Relaxed structures from a DFT study of SO2 adsorbed on amorphous HfO2 with 6.7 OH per nm²

They can include metastable forms and reference structures, such as a clean host or a free molecule. Learned potentials proposed many of the starting structures, and made any amorphous part.

A slab (H14Hf28O65S), relaxed in r2SCAN+rVV10 with the first 49 atoms held:
108
Lattice="11.0452 0 0 -0.3012 10.8186 0 0 0 30" pbc="T T F"
H 3.936 6.808 5
O 4.146 7.473 5.655
H 0.503 1.544 6.021
H 2.618 3.776 6.006
O 1.034 0.885 6.479
O 1.971 3.436 6.627
H 6.892 8.544 6.691
O 1.544 9.102 6.869
O 9.528 8.735 7.066
Hf 3.057 7.979 7.209
H 4.377 10.627 7.22
O 2.018 6.307 7.3
O 4.565 9.685 7.311
O 6.901 8.257 7.61
Hf -0.088 9.996 7.559
O 10.165 4.413 7.75
Hf 2.333 1.742 7.914
O 4.261 1.958 7.916
Hf 1.026 4.792 7.981
H 6.879 6.044 7.958
O 9.872 0.572 8.287
O 6.962 5.309 8.578
O 7.571 2.533 8.751
Hf 8.725 8.243 8.782
O 1.72 0.124 8.932
Hf 5.617 9.168 9.042
O 1.548 3.061 9.13
Hf 8.717 4.309 9.109
O 3.958 7.954 9.117
Hf 5.618 2.347 9.356
O 9.403 6.454 9.389
O 10.53 9.066 9.431
O 5.564 0.263 9.567
Hf 8.797 1.012 9.78
O 7.66 9.826 9.836
O 0.983 5.385 9.872
O 5.046 4.194 9.951
O 6.887 7.56 9.973
O 9.74 2.813 10.215
Hf 6.206 5.764 10.69
O 1.466 8.172 10.661
Hf 0.733 10.249 10.7
Hf -0.152 6.857 10.828
Hf 0.517 3.438 10.92
O 7.726 4.499 10.956
O 4.279 2.079 11.061
O 6.846 1.814 11.203
Hf 3.387 7.977 11.179
O 5.192 9.052 11.168
O 9.984 0.157 11.23
O 1.004 1.473 11.316
O 4.176 6.118 11.331
O 2.813 10.188 11.543
Hf 5.209 0.32 11.62
O 10.323 5.062 11.615
Hf 7.387 8.697 11.732
Hf 4.034 4.001 11.754
O 9.389 8.081 11.778
O 2.106 3.864 12.151
O 6.727 6.875 12.458
O 6.724 10.468 12.457
Hf 7.49 3.132 12.62
O 5.762 4.245 12.625
O 0.455 9.868 12.735
Hf 10.799 1.061 12.958
O 0.38 6.926 13.042
O 8.872 1.734 13.189
O -0.049 3.135 13.191
O 2.932 8.101 13.262
O 4.486 0.19 13.499
Hf 10.225 5.156 13.598
Hf 2.327 10.172 13.665
O 8.283 4.645 13.79
Hf 10.053 8.597 13.781
O 7.943 8.777 13.814
O 1.602 1.211 14.038
H 5.807 4.791 13.975
O 3.209 5.147 14.043
Hf 7.927 0.155 14.118
O 6.608 1.874 14.114
Hf 1.885 3.301 14.153
O 9.622 10.567 14.329
O 3.927 2.817 14.366
Hf 7.341 6.671 14.352
Hf 2.006 6.687 14.483
O 9.35 6.786 14.542
O 0.769 4.973 14.793
O 5.913 5.22 14.904
O 1.084 8.876 14.949
Hf 4.998 1.281 15.136
O 6.303 7.794 15.668
O 6.256 10.625 15.652
O 3.171 10.663 15.672
H 6.161 9.656 15.827
Hf 4.248 4.522 15.869
H 5.46 7.427 15.966
O 3.474 6.55 16.061
O 10.131 8.691 16.197
O 2.35 3.566 16.255
O 0.96 7.106 16.445
H 2.576 10.736 16.423
S 0.539 8.571 16.468
O 5.099 2.653 16.668
H 1.674 4.084 16.704
H 3.17 6.845 16.924
H 5.425 2.876 17.545
O 4.837 4.927 17.736
H 4.933 5.774 18.17

A slab (H14Hf28O65S), relaxed in r2SCAN+rVV10 with the first 49 atoms held:
108
Lattice="11.0452 0 0 -0.3012 10.8186 0 0 0 30" pbc="T T F"
H 3.936 6.808 5
O 4.146 7.473 5.655
H 0.503 1.544 6.021
H 2.618 3.776 6.006
O 1.034 0.885 6.479
O 1.971 3.436 6.627
H 6.892 8.544 6.691
O 1.544 9.102 6.869
O 9.528 8.735 7.066
Hf 3.057 7.979 7.209
H 4.377 10.627 7.22
O 2.018 6.307 7.3
O 4.565 9.685 7.311
O 6.901 8.257 7.61
Hf -0.088 9.996 7.559
O 10.165 4.413 7.75
Hf 2.333 1.742 7.914
O 4.261 1.958 7.916
Hf 1.026 4.792 7.981
H 6.879 6.044 7.958
O 9.872 0.572 8.287
O 6.962 5.309 8.578
O 7.571 2.533 8.751
Hf 8.725 8.243 8.782
O 1.72 0.124 8.932
Hf 5.617 9.168 9.042
O 1.548 3.061 9.13
Hf 8.717 4.309 9.109
O 3.958 7.954 9.117
Hf 5.618 2.347 9.356
O 9.403 6.454 9.389
O 10.53 9.066 9.431
O 5.564 0.263 9.567
Hf 8.797 1.012 9.78
O 7.66 9.826 9.836
O 0.983 5.385 9.872
O 5.046 4.194 9.951
O 6.887 7.56 9.973
O 9.74 2.813 10.215
Hf 6.206 5.764 10.69
O 1.466 8.172 10.661
Hf 0.733 10.249 10.7
Hf -0.152 6.857 10.828
Hf 0.517 3.438 10.92
O 7.726 4.499 10.956
O 4.279 2.079 11.061
O 6.846 1.814 11.203
Hf 3.387 7.977 11.179
O 5.192 9.052 11.168
O 9.956 0.183 11.264
O 0.988 1.483 11.326
O 4.189 6.125 11.325
O 2.803 10.196 11.533
Hf 5.121 0.281 11.632
O 10.289 5.053 11.665
Hf 4.038 4.001 11.788
O 9.421 8.137 11.78
Hf 7.39 8.697 11.753
O 2.098 3.901 12.124
Hf 7.461 3.094 12.527
O 6.814 6.889 12.51
O 6.686 10.471 12.481
O 5.815 4.304 12.559
O 0.465 9.929 12.722
O 0.411 6.905 12.92
Hf 10.801 1.087 12.988
O 8.872 1.777 13.249
O -0.03 3.163 13.204
O 3.066 8.158 13.228
O 4.445 0.143 13.539
Hf 10.295 5.167 13.68
Hf 10.174 8.626 13.728
H 5.712 5.101 13.762
Hf 2.251 10.122 13.775
O 3.248 5.239 13.948
O 7.948 8.833 13.86
O 6.554 1.901 14.024
O 8.188 4.594 14.011
Hf 7.916 0.175 14.125
O 1.594 1.236 14.053
Hf 1.901 3.335 14.12
O 3.932 2.876 14.153
Hf 1.986 6.851 14.338
O 9.64 10.557 14.376
Hf 7.345 6.888 14.535
O 9.425 6.864 14.516
O 0.887 5.11 14.732
O 5.764 5.525 14.686
O 1.02 8.658 14.844
Hf 4.937 1.373 15.054
O 9.784 4.06 15.7
S 8.295 4.168 15.667
Hf 4.21 4.764 15.749
O 3.114 10.761 15.717
O 6.244 10.783 15.684
O 6.379 8.013 15.88
H 6.137 9.831 15.934
O 2.416 3.592 16.186
O 2.936 6.479 16.165
O 7.872 5.484 16.265
H 2.812 0.03 16.461
O 5.111 2.917 16.503
H 5.835 7.494 16.494
H 1.716 4.098 16.615
H 3.187 6.978 16.946
H 5.549 2.968 17.355
O 5.043 5.658 17.352
H 5.974 5.497 17.538

A slab (H14Hf28O65S), relaxed in r2SCAN+rVV10 with the first 49 atoms held:
108
Lattice="11.0452 0 0 -0.3012 10.8186 0 0 0 30" pbc="T T F"
H 3.936 6.808 5
O 4.146 7.473 5.655
H 0.503 1.544 6.021
H 2.618 3.776 6.006
O 1.034 0.885 6.479
O 1.971 3.436 6.627
H 6.892 8.544 6.691
O 1.544 9.102 6.869
O 9.528 8.735 7.066
Hf 3.057 7.979 7.209
H 4.377 10.627 7.22
O 2.018 6.307 7.3
O 4.565 9.685 7.311
O 6.901 8.257 7.61
Hf -0.088 9.996 7.559
O 10.165 4.413 7.75
Hf 2.333 1.742 7.914
O 4.261 1.958 7.916
Hf 1.026 4.792 7.981
H 6.879 6.044 7.958
O 9.872 0.572 8.287
O 6.962 5.309 8.578
O 7.571 2.533 8.751
Hf 8.725 8.243 8.782
O 1.72 0.124 8.932
Hf 5.617 9.168 9.042
O 1.548 3.061 9.13
Hf 8.717 4.309 9.109
O 3.958 7.954 9.117
Hf 5.618 2.347 9.356
O 9.403 6.454 9.389
O 10.53 9.066 9.431
O 5.564 0.263 9.567
Hf 8.797 1.012 9.78
O 7.66 9.826 9.836
O 0.983 5.385 9.872
O 5.046 4.194 9.951
O 6.887 7.56 9.973
O 9.74 2.813 10.215
Hf 6.206 5.764 10.69
O 1.466 8.172 10.661
Hf 0.733 10.249 10.7
Hf -0.152 6.857 10.828
Hf 0.517 3.438 10.92
O 7.726 4.499 10.956
O 4.279 2.079 11.061
O 6.846 1.814 11.203
Hf 3.387 7.977 11.179
O 5.192 9.052 11.168
O 9.956 0.152 11.259
O 0.979 1.465 11.321
O 4.178 6.119 11.339
O 2.814 10.174 11.535
Hf 5.188 0.323 11.619
O 10.319 5.055 11.609
O 9.379 8.084 11.736
Hf 7.353 8.704 11.727
Hf 4.032 4.008 11.759
O 2.11 3.823 12.153
O 6.725 6.872 12.461
O 6.693 10.468 12.473
Hf 7.482 3.124 12.632
O 5.757 4.219 12.649
O 0.459 9.877 12.724
Hf 10.797 1.061 12.982
O 0.368 6.921 12.994
O 8.87 1.731 13.235
O -0.061 3.145 13.201
O 2.904 8.115 13.276
O 4.432 0.258 13.475
Hf 10.237 5.174 13.593
Hf 10.066 8.591 13.658
Hf 2.313 10.159 13.694
O 8.292 4.692 13.781
O 7.947 8.77 13.778
O 1.588 1.211 14.043
H 5.848 4.779 14.034
O 3.198 5.122 14.027
Hf 7.922 0.141 14.127
O 6.592 1.851 14.122
Hf 1.883 3.303 14.176
Hf 7.375 6.683 14.358
O 9.623 10.519 14.367
O 3.912 2.807 14.451
Hf 2.022 6.684 14.512
O 9.407 6.859 14.617
O 0.768 4.984 14.785
O 5.953 5.225 14.944
O 0.893 8.843 14.959
Hf 4.977 1.243 15.157
O 3.202 10.583 15.632
O 6.378 7.796 15.696
O 6.266 10.612 15.67
Hf 4.25 4.526 15.881
H 6.177 9.643 15.855
O 3.584 6.603 15.953
H 5.565 7.414 16.054
O 2.345 3.59 16.268
H 2.718 10.267 16.422
O 1.076 7.044 16.451
S 0.602 8.494 16.585
O 5.196 2.689 16.661
H 1.699 4.105 16.762
H 3.399 6.888 16.856
O 1.593 9.279 17.328
H 5.78 2.764 17.416
O 4.51 5.1 17.768
H 4.588 4.544 18.543

A slab (H14Hf28O65S), relaxed in r2SCAN+rVV10 with the first 49 atoms held:
108
Lattice="11.0452 0 0 -0.3012 10.8186 0 0 0 30" pbc="T T F"
H 3.936 6.808 5
O 4.146 7.473 5.655
H 0.503 1.544 6.021
H 2.618 3.776 6.006
O 1.034 0.885 6.479
O 1.971 3.436 6.627
H 6.892 8.544 6.691
O 1.544 9.102 6.869
O 9.528 8.735 7.066
Hf 3.057 7.979 7.209
H 4.377 10.627 7.22
O 2.018 6.307 7.3
O 4.565 9.685 7.311
O 6.901 8.257 7.61
Hf -0.088 9.996 7.559
O 10.165 4.413 7.75
Hf 2.333 1.742 7.914
O 4.261 1.958 7.916
Hf 1.026 4.792 7.981
H 6.879 6.044 7.958
O 9.872 0.572 8.287
O 6.962 5.309 8.578
O 7.571 2.533 8.751
Hf 8.725 8.243 8.782
O 1.72 0.124 8.932
Hf 5.617 9.168 9.042
O 1.548 3.061 9.13
Hf 8.717 4.309 9.109
O 3.958 7.954 9.117
Hf 5.618 2.347 9.356
O 9.403 6.454 9.389
O 10.53 9.066 9.431
O 5.564 0.263 9.567
Hf 8.797 1.012 9.78
O 7.66 9.826 9.836
O 0.983 5.385 9.872
O 5.046 4.194 9.951
O 6.887 7.56 9.973
O 9.74 2.813 10.215
Hf 6.206 5.764 10.69
O 1.466 8.172 10.661
Hf 0.733 10.249 10.7
Hf -0.152 6.857 10.828
Hf 0.517 3.438 10.92
O 7.726 4.499 10.956
O 4.279 2.079 11.061
O 6.846 1.814 11.203
Hf 3.387 7.977 11.179
O 5.192 9.052 11.168
O 9.952 0.173 11.268
O 0.988 1.48 11.337
O 4.182 6.118 11.34
O 2.792 10.186 11.545
Hf 5.147 0.295 11.63
O 10.288 5.046 11.596
Hf 7.385 8.696 11.745
Hf 4.039 3.98 11.808
O 9.407 8.102 11.79
O 2.084 3.939 12.15
O 6.755 6.883 12.473
O 6.694 10.466 12.482
Hf 7.493 3.139 12.584
O 5.809 4.277 12.603
O 0.446 9.911 12.728
O 0.388 6.885 12.916
Hf 10.788 1.064 12.988
O -0.065 3.156 13.182
O 3.014 8.124 13.239
O 8.861 1.736 13.288
O 4.453 0.109 13.53
Hf 10.241 5.155 13.582
O 8.31 4.658 13.848
Hf 10.156 8.603 13.751
O 7.94 8.77 13.839
Hf 2.248 10.088 13.761
H 5.824 4.862 13.926
O 3.24 5.252 14.038
Hf 7.897 0.123 14.144
O 1.558 1.228 14.066
O 6.564 1.893 14.084
O 3.885 2.84 14.051
Hf 1.861 3.321 14.126
Hf 7.43 6.698 14.389
Hf 1.926 6.814 14.369
O 9.619 10.528 14.4
O 9.468 6.839 14.614
O 0.781 5.047 14.789
O 5.908 5.305 14.848
O 0.993 8.637 14.857
Hf 4.884 1.397 15.021
O 3.092 10.758 15.7
O 6.215 10.764 15.705
Hf 4.196 4.779 15.818
O 6.654 7.649 15.958
H 6.088 9.853 16.025
O 10.216 2.925 16.093
S 8.846 2.493 16.192
O 2.463 3.521 16.183
O 2.913 6.505 16.191
H 2.774 0.051 16.427
O 5.101 2.914 16.508
H 6.085 7.15 16.566
H 1.757 3.962 16.67
H 5.989 3.031 16.869
O 7.941 3.327 16.945
H 3.088 6.985 17.003
O 4.929 5.677 17.471
H 5.601 5.26 18.015
